Relaxed crystal structures

V3Pd (Pm-3n), relaxed in PBE:
{"group": "Pm-3n", "cell": {"a": 4.811}, "sites": [["V", "6c", 0.25, 0, 0.5], ["Pd", "2a", 0, 0, 0]]}

PdPt3 (I4/mmm), relaxed in PBE:
{"group": "I4/mmm", "cell": {"a": 3.965, "c": 7.894}, "sites": [["Pd", "2a", 0, 0, 0], ["Pt", "2b", 0, 0, 0.5], ["Pt", "4d", 0, 0.5, 0.25]]}
